Relaxed surfaces of CuFe3Mn4As4 (Pm)

Miller indices refer to the conventional cell with roughly a = 6.4 Å, b = 3.8 Å, c = 7.3 Å, beta = 90.0°. A slab's termination, or an adsorbate's site, needn't be the most stable one. Unless it was free, the lattice is the bulk crystal's, which may come from another functional.

A (100) slab (16 As, 4 Cu, 12 Fe and 16 Mn atoms, net moment 3.6 μB), relaxed in RPBE with the first 20 atoms held:
48
Lattice="7.1557 0 0 0 7.6143 0 0 0 26.39" pbc="T T F"
Fe 3.127 0 10.952
Fe 3.127 3.807 10.952
As 4.466 1.904 11.562
As 4.466 5.711 11.562
As 0.856 0 11.659
As 0.856 3.807 11.659
Fe 6.68 1.904 12.375
Fe 6.68 5.711 12.375
Mn 2.344 1.904 12.986
Mn 2.344 5.711 12.986
Mn 4.769 0 13.404
Mn 4.769 3.807 13.404
Cu 0.384 0 14.105
Cu 0.384 3.807 14.105
As 2.662 0 14.849
As 6.145 1.904 14.751
As 2.662 3.807 14.849
As 6.145 5.711 14.751
Fe 3.908 1.904 15.491
Fe 3.908 5.711 15.491
As 5.814 1.906 6.99
Mn 4.825 3.982 7.677
Mn 4.823 7.443 7.679
Cu 0.244 0.491 8.153
Cu 0.245 3.32 8.154
As 6.403 5.713 8.434
As 2.581 0.006 8.56
As 2.583 3.801 8.559
Fe 4.182 1.905 9.134
Fe 3.913 5.711 9.299
Mn 1.274 5.708 9.971
Mn 1.478 1.905 10.074
Mn 5.777 3.821 10.326
Mn 5.779 7.6 10.327
Mn 1.169 1.84 16.122
Mn 1.168 5.776 16.118
Mn 5.597 3.808 16.421
Mn 5.777 0.001 16.496
Fe 3.085 7.613 17.143
Fe 2.925 3.808 17.249
As 4.49 1.925 17.881
As 4.491 5.69 17.885
As 0.61 0 18.148
Fe 6.83 2.287 18.141
Fe 6.83 5.327 18.139
Mn 2.243 1.75 18.729
Mn 2.243 5.864 18.729
As 1.152 3.807 19.282

A (100) slab (16 As, 4 Cu, 12 Fe and 16 Mn atoms, net moment 5.8 μB), relaxed in RPBE with the first 24 atoms held:
48
Lattice="7.1557 0 0 0 7.6143 0 0 0 26.39" pbc="T T F"
As 5.814 1.906 5.74
Mn 4.825 3.982 6.427
Mn 4.823 7.443 6.429
Cu 0.244 0.491 6.903
Cu 0.245 3.32 6.904
As 6.403 5.713 7.184
As 2.581 0.006 7.31
As 2.583 3.801 7.309
Fe 4.182 1.905 7.884
Fe 3.913 5.711 8.049
Mn 1.274 5.708 8.721
Mn 1.478 1.905 8.824
Mn 5.777 3.821 9.076
Mn 5.779 7.6 9.077
Fe 3.127 0 9.702
Fe 3.127 3.807 9.702
As 4.466 1.904 10.312
As 4.466 5.711 10.312
As 0.856 0 10.409
As 0.856 3.807 10.409
Fe 6.68 1.904 11.125
Fe 6.68 5.711 11.125
Mn 2.344 1.904 11.736
Mn 2.344 5.711 11.736
Mn 4.821 0.007 12.112
Mn 4.779 3.803 12.188
Cu 0.45 0.003 12.862
Cu 0.382 3.807 12.867
As 6.185 1.885 13.529
As 6.186 5.732 13.524
As 2.782 0.002 13.554
As 2.661 3.805 13.6
Fe 3.993 1.995 14.481
Fe 3.995 5.619 14.475
Mn 1.261 1.842 14.891
Mn 1.259 5.773 14.886
Mn 5.874 3.809 15.288
Mn 5.992 0.001 15.35
Fe 3.343 7.613 15.87
Fe 3.173 3.809 16.049
As 0.824 0 16.938
As 4.75 1.905 16.857
As 4.749 5.711 16.855
Fe 7.068 2.295 17.015
Fe 7.067 5.321 17.014
Mn 2.464 1.735 17.502
Mn 2.464 5.881 17.508
As 1.413 3.808 18.128

A (100) slab with H added as an adsorbate (16 As, 4 Cu, 12 Fe, 1 H and 16 Mn atoms, net moment 5.3 μB), relaxed in RPBE with the first 24 atoms held:
49
Lattice="7.1557 0 0 0 7.6143 0 0 0 26.39" pbc="T T F"
As 5.814 1.906 5.74
Mn 4.825 3.982 6.427
Mn 4.823 7.443 6.429
Cu 0.244 0.491 6.903
Cu 0.245 3.32 6.904
As 6.403 5.713 7.184
As 2.581 0.006 7.31
As 2.583 3.801 7.309
Fe 4.182 1.905 7.884
Fe 3.913 5.711 8.049
Mn 1.274 5.708 8.721
Mn 1.478 1.905 8.824
Mn 5.777 3.821 9.076
Mn 5.779 7.6 9.077
Fe 3.127 0 9.702
Fe 3.127 3.807 9.702
As 4.466 1.904 10.312
As 4.466 5.711 10.312
As 0.856 0 10.409
As 0.856 3.807 10.409
Fe 6.68 1.904 11.125
Fe 6.68 5.711 11.125
Mn 2.344 1.904 11.736
Mn 2.344 5.711 11.736
Mn 4.806 0.006 12.115
Mn 4.767 3.804 12.195
Cu 0.463 0.002 12.866
Cu 0.381 3.806 12.858
As 6.176 1.881 13.508
As 6.177 5.733 13.504
As 2.787 -0.001 13.605
As 2.648 3.804 13.613
Fe 3.985 1.996 14.476
Fe 3.987 5.614 14.473
Mn 1.241 1.833 14.903
Mn 1.238 5.78 14.898
Mn 5.898 3.807 15.214
Mn 5.976 0 15.309
Fe 3.45 7.612 15.942
Fe 3.061 3.806 16.082
As 4.768 2.05 16.808
As 4.767 5.564 16.807
Fe 7.108 2.391 17.033
Fe 7.108 5.221 17.031
As 0.671 7.613 16.954
Mn 2.474 1.663 17.509
Mn 2.474 5.949 17.51
H 3.254 7.613 17.709
As 1.522 3.806 18.216

A (100) slab with H added as an adsorbate (16 As, 4 Cu, 12 Fe, 1 H and 16 Mn atoms, net moment 4.2 μB), relaxed in RPBE with the first 24 atoms held:
49
Lattice="7.1557 0 0 0 7.6143 0 0 0 26.39" pbc="T T F"
As 1.152 3.807 5.858
Mn 2.243 1.75 6.411
Mn 2.243 5.864 6.411
As 0.61 0 6.992
Fe 6.83 2.287 6.999
Fe 6.83 5.327 7.001
As 4.49 1.925 7.259
As 4.491 5.69 7.255
Fe 2.925 3.808 7.891
Fe 3.085 7.613 7.997
Mn 5.777 0.001 8.644
Mn 5.597 3.808 8.719
Mn 1.169 1.84 9.018
Mn 1.168 5.776 9.022
Fe 3.908 1.904 9.649
Fe 3.908 5.711 9.649
As 2.662 0 10.291
As 2.662 3.807 10.291
As 6.145 1.904 10.389
As 6.145 5.711 10.389
Cu 0.384 0 11.035
Cu 0.384 3.807 11.035
Mn 4.769 0 11.736
Mn 4.769 3.807 11.736
Mn 2.326 5.702 12.125
Mn 2.395 1.911 12.219
Fe 6.68 5.713 12.741
Fe 6.684 1.898 12.788
As 0.857 0.007 13.462
As 0.848 3.798 13.467
As 4.434 5.713 13.481
As 4.518 1.903 13.68
Fe 3.141 3.797 14.249
Fe 3.145 0.012 14.261
Mn 5.787 3.871 14.832
Mn 5.792 7.551 14.83
Mn 1.433 1.904 15.116
Mn 1.266 5.708 15.126
Fe 3.865 5.711 15.797
Fe 4.149 1.906 16.149
As 2.548 0.033 16.632
As 2.549 3.776 16.628
As 6.403 5.713 16.613
Cu 0.164 0.504 17.03
Cu 0.164 3.307 17.027
Mn 4.725 4.218 17.775
Mn 4.725 7.206 17.775
As 5.667 1.905 18.124
H 4.457 5.712 18.786

A (100) slab with H added as an adsorbate (16 As, 4 Cu, 12 Fe, 1 H and 16 Mn atoms, net moment 5.5 μB), relaxed in RPBE with the first 24 atoms held:
49
Lattice="7.1557 0 0 0 7.6143 0 0 0 26.39" pbc="T T F"
As 5.814 1.906 5.74
Mn 4.825 3.982 6.427
Mn 4.823 7.443 6.429
Cu 0.244 0.491 6.903
Cu 0.245 3.32 6.904
As 6.403 5.713 7.184
As 2.581 0.006 7.31
As 2.583 3.801 7.309
Fe 4.182 1.905 7.884
Fe 3.913 5.711 8.049
Mn 1.274 5.708 8.721
Mn 1.478 1.905 8.824
Mn 5.777 3.821 9.076
Mn 5.779 7.6 9.077
Fe 3.127 0 9.702
Fe 3.127 3.807 9.702
As 4.466 1.904 10.312
As 4.466 5.711 10.312
As 0.856 0 10.409
As 0.856 3.807 10.409
Fe 6.68 1.904 11.125
Fe 6.68 5.711 11.125
Mn 2.344 1.904 11.736
Mn 2.344 5.711 11.736
Mn 4.822 0.006 12.107
Mn 4.773 3.804 12.201
Cu 0.449 0.001 12.862
Cu 0.391 3.805 12.858
As 6.193 1.888 13.525
As 6.194 5.725 13.521
As 2.65 3.802 13.642
As 2.786 7.613 13.551
Fe 4.011 2.008 14.473
Fe 4.012 5.599 14.469
Mn 1.263 1.843 14.898
Mn 1.26 5.769 14.891
Mn 5.87 3.806 15.265
Mn 5.933 7.613 15.35
Fe 3.33 7.61 15.86
Fe 3.128 3.806 16.13
As 4.748 1.949 16.829
As 4.747 5.662 16.828
As 0.787 7.612 16.832
Fe 7.114 2.353 17.045
Fe 7.115 5.258 17.042
Mn 2.528 1.51 17.783
Mn 2.529 6.1 17.786
As 1.555 3.806 18.164
H 2.888 7.612 18.693

A (100) slab with CO added as an adsorbate (16 As, 1 C, 4 Cu, 12 Fe, 16 Mn and 1 O atoms, net moment 3.3 μB), relaxed in RPBE with the first 24 atoms held:
50
Lattice="7.1557 0 0 0 7.6143 0 0 0 26.39" pbc="T T F"
As 5.814 1.906 5.74
Mn 4.825 3.982 6.427
Mn 4.823 7.443 6.429
Cu 0.244 0.491 6.903
Cu 0.245 3.32 6.904
As 6.403 5.713 7.184
As 2.581 0.006 7.31
As 2.583 3.801 7.309
Fe 4.182 1.905 7.884
Fe 3.913 5.711 8.049
Mn 1.274 5.708 8.721
Mn 1.478 1.905 8.824
Mn 5.777 3.821 9.076
Mn 5.779 7.6 9.077
Fe 3.127 0 9.702
Fe 3.127 3.807 9.702
As 4.466 1.904 10.312
As 4.466 5.711 10.312
As 0.856 0 10.409
As 0.856 3.807 10.409
Fe 6.68 1.904 11.125
Fe 6.68 5.711 11.125
Mn 2.344 1.904 11.736
Mn 2.344 5.711 11.736
Mn 4.816 0.007 12.118
Mn 4.783 3.796 12.187
Cu 0.449 0.011 12.856
Cu 0.385 3.795 12.867
As 6.174 1.879 13.529
As 6.204 5.73 13.526
As 2.776 0.005 13.554
As 2.668 3.811 13.601
Fe 4.012 5.642 14.422
Fe 3.976 1.98 14.494
Mn 1.252 1.857 14.897
Mn 1.269 5.771 14.873
Mn 5.865 3.805 15.282
Mn 5.992 7.607 15.361
Fe 3.348 7.592 15.897
Fe 3.198 3.832 16.031
As 4.759 1.915 16.847
As 4.701 5.695 16.838
As 0.836 7.593 16.916
Fe 7.077 2.302 17.027
Fe 7.059 5.314 16.972
Mn 2.475 1.716 17.515
Mn 2.483 5.955 17.581
As 1.5 3.855 18.002
C 2.899 6.504 19.252
O 3.172 6.85 20.334

A (100) slab with CO added as an adsorbate (16 As, 1 C, 4 Cu, 12 Fe, 16 Mn and 1 O atoms, net moment 6.9 μB), relaxed in RPBE with the first 24 atoms held:
50
Lattice="7.1557 0 0 0 7.6143 0 0 0 26.39" pbc="T T F"
As 1.152 3.807 5.858
Mn 2.243 1.75 6.411
Mn 2.243 5.864 6.411
As 0.61 0 6.992
Fe 6.83 2.287 6.999
Fe 6.83 5.327 7.001
As 4.49 1.925 7.259
As 4.491 5.69 7.255
Fe 2.925 3.808 7.891
Fe 3.085 7.613 7.997
Mn 5.777 0.001 8.644
Mn 5.597 3.808 8.719
Mn 1.169 1.84 9.018
Mn 1.168 5.776 9.022
Fe 3.908 1.904 9.649
Fe 3.908 5.711 9.649
As 2.662 0 10.291
As 2.662 3.807 10.291
As 6.145 1.904 10.389
As 6.145 5.711 10.389
Cu 0.384 0 11.035
Cu 0.384 3.807 11.035
Mn 4.769 0 11.736
Mn 4.769 3.807 11.736
Mn 2.324 5.709 12.14
Mn 2.354 1.904 12.185
Fe 6.681 1.9 12.777
Fe 6.677 5.714 12.763
As 0.844 0.007 13.481
As 0.854 3.801 13.487
As 4.436 5.713 13.499
As 4.473 1.906 13.594
Fe 3.13 0.012 14.265
Fe 3.144 3.807 14.297
Mn 5.759 0.008 14.832
Mn 5.79 3.777 14.803
Mn 1.366 1.915 15.179
Mn 1.247 5.708 15.192
Fe 3.888 5.738 15.829
Fe 4.06 1.887 16.001
As 2.577 0.025 16.661
As 2.668 3.805 16.703
As 6.307 5.7 16.67
Cu 0.247 0.262 17.01
Cu 0.331 3.585 17.023
Mn 4.827 4.063 17.545
Mn 4.784 7.374 17.647
As 5.858 1.96 17.652
C 4.56 4.392 19.285
O 4.373 4.599 20.424

A (100) slab (16 As, 4 Cu, 12 Fe and 16 Mn atoms, net moment 3.9 μB), relaxed in RPBE with the first 24 atoms held:
48
Lattice="7.1557 0 0 0 7.6143 0 0 0 26.39" pbc="T T F"
As 1.152 3.807 5.858
Mn 2.243 1.75 6.411
Mn 2.243 5.864 6.411
As 0.61 0 6.992
Fe 6.83 2.287 6.999
Fe 6.83 5.327 7.001
As 4.49 1.925 7.259
As 4.491 5.69 7.255
Fe 2.925 3.808 7.891
Fe 3.085 7.613 7.997
Mn 5.777 0.001 8.644
Mn 5.597 3.808 8.719
Mn 1.169 1.84 9.018
Mn 1.168 5.776 9.022
Fe 3.908 1.904 9.649
Fe 3.908 5.711 9.649
As 2.662 0 10.291
As 2.662 3.807 10.291
As 6.145 1.904 10.389
As 6.145 5.711 10.389
Cu 0.384 0 11.035
Cu 0.384 3.807 11.035
Mn 4.769 0 11.736
Mn 4.769 3.807 11.736
Mn 2.319 5.703 12.125
Mn 2.385 1.91 12.213
Fe 6.668 5.715 12.743
Fe 6.69 1.897 12.794
As 0.84 3.811 13.467
As 4.422 5.713 13.493
As 0.85 7.608 13.463
As 4.502 1.903 13.653
Fe 3.137 0.006 14.265
Fe 3.133 3.802 14.251
Mn 5.765 3.872 14.806
Mn 5.77 7.55 14.804
Mn 1.458 1.905 15.08
Mn 1.228 5.708 15.168
Fe 3.883 5.709 15.82
Fe 4.157 1.907 16.054
As 2.544 0.007 16.626
As 2.546 3.8 16.622
As 6.366 5.712 16.708
Cu 0.206 0.491 16.999
Cu 0.206 3.318 16.998
Mn 4.8 3.976 17.473
Mn 4.8 7.449 17.469
As 5.791 1.904 18.189
